Relaxed surfaces of ReRhIr2 (Cmcm)

Miller indices refer to the conventional cell with roughly a = 5.5 Å, b = 9.5 Å, c = 4.4 Å. A slab's termination, or an adsorbate's site, needn't be the most stable one. Unless it was free, the lattice is the bulk crystal's, which may come from another functional.

A (001) slab (8 Ir, 4 Re and 4 Rh atoms), relaxed in r2SCAN:
16
Lattice="5.4685 0 0 -2.7232 4.7423 0 0 0 21.0493" pbc="T T F"
Ir -0.013 1.645 7.305
Re 2.71 1.597 7.334
Rh -1.338 3.941 7.285
Ir 1.312 3.934 7.305
Ir 1.374 0.778 9.439
Rh 4.114 0.784 9.448
Re -0.008 3.171 9.395
Ir 2.755 3.163 9.439
Ir -0.01 1.579 11.611
Rh -1.368 3.958 11.601
Ir 1.371 3.964 11.611
Re 2.754 1.572 11.654
Ir 1.433 0.808 13.744
Re 0.036 3.145 13.715
Ir 2.758 3.097 13.744
Rh 4.084 0.802 13.764

A (001) slab with H2O added as an adsorbate (2 H, 24 Ir, 1 O, 12 Re and 12 Rh atoms), relaxed in r2SCAN with the first 24 atoms held:
51
Lattice="-8.1917 4.7423 0 -0.0222 -9.4845 0 0 0 21.0493" pbc="T T F"
Rh -1.361 -5.544 6.035
Rh -4.084 -0.802 6.035
Rh -6.807 3.941 6.035
Ir -0.035 -7.84 6.055
Ir -4.178 -5.55 6.055
Re -5.504 -3.145 6.084
Ir -2.758 -3.097 6.055
Re -0.036 -3.145 6.084
Ir -6.902 -0.808 6.055
Ir -1.433 -0.808 6.055
Ir -5.482 1.645 6.055
Re -2.759 1.597 6.084
Re -0.03 -6.314 8.145
Re -2.754 -1.572 8.145
Re -5.477 3.171 8.145
Ir -2.736 -6.321 8.189
Ir -6.84 -3.964 8.189
Rh -4.1 -3.958 8.198
Ir -1.371 -3.964 8.189
Ir -5.459 -1.579 8.189
Rh -6.823 0.784 8.198
Ir -4.094 0.778 8.189
Rh -1.355 0.784 8.198
Ir -8.182 3.163 8.189
Ir -0.029 -7.897 10.377
Ir -4.122 -5.523 10.359
Rh -1.391 -5.526 10.363
Re -5.461 -3.171 10.405
Ir -2.752 -3.162 10.362
Ir -6.844 -0.779 10.375
Rh -4.117 -0.784 10.352
Ir -1.377 -0.779 10.362
Re -8.182 1.57 10.403
Ir -5.479 1.582 10.364
Re -2.713 1.571 10.404
Rh -6.839 3.958 10.35
Ir -2.746 -6.397 12.487
Re -5.454 -6.338 12.471
Ir -6.759 -3.961 12.487
Rh -4.123 -3.943 12.514
Ir -1.311 -3.919 12.486
Ir -5.434 -1.655 12.486
Re -8.189 -1.587 12.532
Re -2.709 -1.598 12.47
Rh -6.847 0.823 12.508
Ir -4.038 0.801 12.492
Rh -1.4 0.782 12.506
Ir -8.178 3.103 12.491
O -8.16 -1.665 14.763
H -0.809 -6.823 15.006
H -7.46 -2.305 14.964

A (001) slab with H2O added as an adsorbate (2 H, 24 Ir, 1 O, 12 Re and 12 Rh atoms), relaxed in r2SCAN with the first 24 atoms held:
51
Lattice="-8.1917 4.7423 0 -0.0222 -9.4845 0 0 0 21.0493" pbc="T T F"
Rh -1.361 -5.544 6.035
Rh -4.084 -0.802 6.035
Rh -6.807 3.941 6.035
Ir -0.035 -7.84 6.055
Ir -4.178 -5.55 6.055
Re -5.504 -3.145 6.084
Ir -2.758 -3.097 6.055
Re -0.036 -3.145 6.084
Ir -6.902 -0.808 6.055
Ir -1.433 -0.808 6.055
Ir -5.482 1.645 6.055
Re -2.759 1.597 6.084
Re -0.03 -6.314 8.145
Re -2.754 -1.572 8.145
Re -5.477 3.171 8.145
Ir -2.736 -6.321 8.189
Ir -6.84 -3.964 8.189
Rh -4.1 -3.958 8.198
Ir -1.371 -3.964 8.189
Ir -5.459 -1.579 8.189
Rh -6.823 0.784 8.198
Ir -4.094 0.778 8.189
Rh -1.355 0.784 8.198
Ir -8.182 3.163 8.189
Ir -0.027 -7.901 10.359
Rh -6.856 -5.527 10.352
Ir -4.125 -5.514 10.387
Rh -1.388 -5.53 10.356
Re -5.46 -3.171 10.417
Ir -2.761 -3.161 10.392
Ir -6.843 -0.781 10.36
Rh -4.113 -0.786 10.356
Ir -1.387 -0.781 10.359
Re -8.181 1.571 10.407
Ir -5.479 1.59 10.355
Re -2.714 1.571 10.409
Rh -1.4 -8.678 12.516
Ir -2.733 -6.395 12.493
Ir -6.784 -3.947 12.496
Ir -1.295 -3.933 12.491
Re -8.174 -1.6 12.471
Ir -5.463 -1.633 12.493
Re -2.691 -1.575 12.471
Rh -6.847 0.803 12.515
Ir -4.027 0.799 12.497
Ir -8.174 3.096 12.495
Re -5.444 3.122 12.467
Rh -4.094 -3.939 12.57
O -4.111 -3.947 14.864
H -5.038 -3.704 15.009
H -4.046 -4.883 15.103

A (001) slab with NH3 added as an adsorbate (3 H, 24 Ir, 1 N, 12 Re and 12 Rh atoms), relaxed in r2SCAN with the first 24 atoms held:
52
Lattice="-8.1917 4.7423 0 -0.0222 -9.4845 0 0 0 21.0493" pbc="T T F"
Rh -1.361 -5.544 6.035
Rh -4.084 -0.802 6.035
Rh -6.807 3.941 6.035
Ir -0.035 -7.84 6.055
Ir -4.178 -5.55 6.055
Re -5.504 -3.145 6.084
Ir -2.758 -3.097 6.055
Re -0.036 -3.145 6.084
Ir -6.902 -0.808 6.055
Ir -1.433 -0.808 6.055
Ir -5.482 1.645 6.055
Re -2.759 1.597 6.084
Re -0.03 -6.314 8.145
Re -2.754 -1.572 8.145
Re -5.477 3.171 8.145
Ir -2.736 -6.321 8.189
Ir -6.84 -3.964 8.189
Rh -4.1 -3.958 8.198
Ir -1.371 -3.964 8.189
Ir -5.459 -1.579 8.189
Rh -6.823 0.784 8.198
Ir -4.094 0.778 8.189
Rh -1.355 0.784 8.198
Ir -8.182 3.163 8.189
Re -2.734 -7.913 10.402
Ir -0.029 -7.902 10.372
Rh -6.862 -5.523 10.352
Ir -4.12 -5.523 10.361
Rh -1.391 -5.527 10.359
Re -5.462 -3.17 10.404
Ir -2.753 -3.161 10.361
Ir -6.844 -0.783 10.372
Rh -4.118 -0.783 10.352
Ir -1.376 -0.779 10.363
Re -8.181 1.569 10.402
Ir -5.478 1.581 10.363
Ir -2.746 -6.396 12.483
Re -5.454 -6.338 12.469
Ir -6.759 -3.957 12.485
Rh -4.125 -3.944 12.512
Ir -1.311 -3.918 12.484
Ir -5.425 -1.652 12.485
Re -2.71 -1.598 12.469
Rh -6.843 0.825 12.505
Ir -4.039 0.803 12.491
Rh -1.4 0.783 12.506
Ir -8.175 3.103 12.491
Re -8.197 -1.587 12.561
N -8.166 -1.605 14.765
H -0.803 -6.816 15.115
H -7.341 -2.095 15.094
H -8.151 -0.653 15.116

A (001) slab with NH3 added as an adsorbate (3 H, 24 Ir, 1 N, 12 Re and 12 Rh atoms), relaxed in r2SCAN with the first 24 atoms held:
52
Lattice="-8.1917 4.7423 0 -0.0222 -9.4845 0 0 0 21.0493" pbc="T T F"
Rh -1.361 -5.544 6.035
Rh -4.084 -0.802 6.035
Rh -6.807 3.941 6.035
Ir -0.035 -7.84 6.055
Ir -4.178 -5.55 6.055
Re -5.504 -3.145 6.084
Ir -2.758 -3.097 6.055
Re -0.036 -3.145 6.084
Ir -6.902 -0.808 6.055
Ir -1.433 -0.808 6.055
Ir -5.482 1.645 6.055
Re -2.759 1.597 6.084
Re -0.03 -6.314 8.145
Re -2.754 -1.572 8.145
Re -5.477 3.171 8.145
Ir -2.736 -6.321 8.189
Ir -6.84 -3.964 8.189
Rh -4.1 -3.958 8.198
Ir -1.371 -3.964 8.189
Ir -5.459 -1.579 8.189
Rh -6.823 0.784 8.198
Ir -4.094 0.778 8.189
Rh -1.355 0.784 8.198
Ir -8.182 3.163 8.189
Rh -4.111 -0.788 10.35
Ir -0.019 -7.904 10.39
Rh -6.851 -5.519 10.385
Ir -4.123 -5.521 10.363
Rh -1.38 -5.534 10.353
Re -5.463 -3.166 10.418
Ir -2.754 -3.161 10.365
Ir -6.847 -0.782 10.358
Ir -1.381 -0.782 10.36
Re -8.183 1.572 10.409
Ir -5.477 1.594 10.354
Re -2.714 1.57 10.41
Ir -2.736 -6.391 12.498
Rh -4.115 -3.94 12.507
Ir -1.315 -3.941 12.496
Re -8.189 -1.563 12.466
Ir -5.458 -1.623 12.49
Re -2.709 -1.598 12.473
Rh -6.858 0.797 12.513
Ir -4.038 0.798 12.496
Rh -1.4 0.802 12.515
Ir -8.184 3.083 12.497
Re -5.414 3.102 12.463
Ir -6.823 -3.956 12.569
N -6.744 -3.963 14.733
H -5.927 -3.437 15.028
H -6.683 -4.911 15.09
H -7.576 -3.519 15.107
